Relaxed point defects in Ba2MnWO6 (Fm-3m)

Each is one defect in a periodic cell, named by the atoms that it adds and removes. Nearby atoms may have rearranged, and its site needn't be the most stable one. Unless it was free, the lattice is the bulk crystal's, which may come from another functional.

One W vacancy (Ba12Mn6O36W5), relaxed in r2SCANh:
59
Lattice="4.096 8.1927 -4.096 -8.1927 -12.2894 -4.0974 -8.1927 0.0007 8.1927" pbc="T T T"
Mn -4.069 -4.067 -8.112
O -4.125 -4.079 -6.093
O -6.278 -8.219 -4.155
O -4.175 -2.18 -4.158
O -8.181 -10.119 -4.061
O -8.157 -6.267 -4.085
Mn -8.113 -4.126 -4.068
O -6.094 -4.113 -4.124
W -4.098 -4.096 -4.098
O -2.413 -0.006 -4.116
O 0.001 2.437 -4.097
O -8.251 -8.167 -2.182
O -4.123 -4.041 -2.213
Ba -1.908 -1.903 -2.189
Ba -1.919 1.94 -2.178
Ba -6.154 -2.053 -2.04
Ba 2.039 6.139 -2.039
Ba -6.053 -6.267 -1.937
O -8.136 -4.122 -1.916
O -4.12 -0.007 -1.92
O -0.025 4.159 -1.937
W -12.288 -8.192 0
O -10.293 -8.175 0.027
Mn -8.274 -8.163 -0.028
O -8.23 -6.022 -0.013
W -8.188 -4.096 0.005
O -6.255 -4.034 0.024
Mn -4.136 -3.999 0.039
O -8.205 -2.17 -0.037
O -4.1 -1.953 0.003
O -6.017 0.008 -0.023
W -4.097 0 0
O -2.177 -0.007 0.023
O -4.094 1.954 -0.003
Mn -4.058 4 -0.039
O -1.939 4.035 -0.024
W -0.006 4.097 -0.005
O -12.211 -10.108 0.061
O -12.228 -6.276 0.077
O -10.109 -4.07 0.057
O -8.213 0.006 1.684
O -8.169 -4.158 1.938
O -4.074 0.008 1.92
Ba -2.141 6.268 1.937
O -12.262 -8.209 1.996
Ba -10.233 -6.139 2.039
Ba -2.04 2.054 2.04
Ba -10.129 -1.925 2.14
Ba -6.275 -1.94 2.178
Ba -6.286 1.904 2.189
O -4.07 4.042 2.213
Mn -12.318 -8.222 4.015
O -12.351 -6.011 4.018
O -10.405 -4.15 4.069
O -8.195 -2.436 4.098
O -5.781 0.006 4.116
O -5.981 4.152 4.123
Ba -6.257 1.926 6.053
O -8.173 -0.005 6.509
